Relaxed crystal structures

Gd2Pd5Ag (P4/mmm), relaxed in r2SCAN:
{"group": "P4/mmm", "cell": {"a": 4.201, "c": 8.028}, "sites": [["Gd", "1a", 0, 0, 0], ["Gd", "1b", 0, 0, 0.5], ["Ag", "1c", 0.5, 0.5, 0], ["Pd", "1d", 0.5, 0.5, 0.5], ["Pd", "4i", 0, 0.5, 0.2485]]}

Gd2Pd4PtHg (P4/mmm), relaxed in r2SCAN:
{"group": "P4/mmm", "cell": {"a": 4.251, "c": 8.043}, "sites": [["Gd", "1a", 0, 0, 0], ["Gd", "1b", 0, 0, 0.5], ["Hg", "1c", 0.5, 0.5, 0], ["Pt", "1d", 0.5, 0.5, 0.5], ["Pd", "4i", 0, 0.5, 0.25]]}

Gd2Pd4PtHg (Cmmm), relaxed in r2SCAN:
{"group": "Cmmm", "cell": {"a": 8.578, "b": 8.054, "c": 4.218}, "sites": [["Hg", "2a", 0, 0, 0], ["Pt", "2b", 0.5, 0, 0], ["Gd", "4h", 0.2716, 0, 0.5], ["Pd", "4e", 0.25, 0.25, 0], ["Pd", "4j", 0, 0.2385, 0.5]]}

Gd2Pd4PtHg (Pmmm), relaxed in r2SCAN:
{"group": "Pmmm", "cell": {"a": 8.49, "b": 4.217, "c": 4.078}, "sites": [["Hg", "1a", 0, 0, 0], ["Pt", "1b", 0.5, 0, 0], ["Gd", "2k", 0.2665, 0.5, 0], ["Pd", "2j", 0.2556, 0, 0.5], ["Pd", "1g", 0, 0.5, 0.5], ["Pd", "1h", 0.5, 0.5, 0.5]]}

GdPdGa2 (Cmcm), relaxed in r2SCAN:
{"group": "Cmcm", "cell": {"a": 4.444, "b": 10.153, "c": 6.604}, "sites": [["Gd", "4c", 0, 0.0887, 0.25], ["Pd", "4c", 0, 0.7995, 0.25], ["Ga", "8f", 0, 0.3724, 0.0555]]}
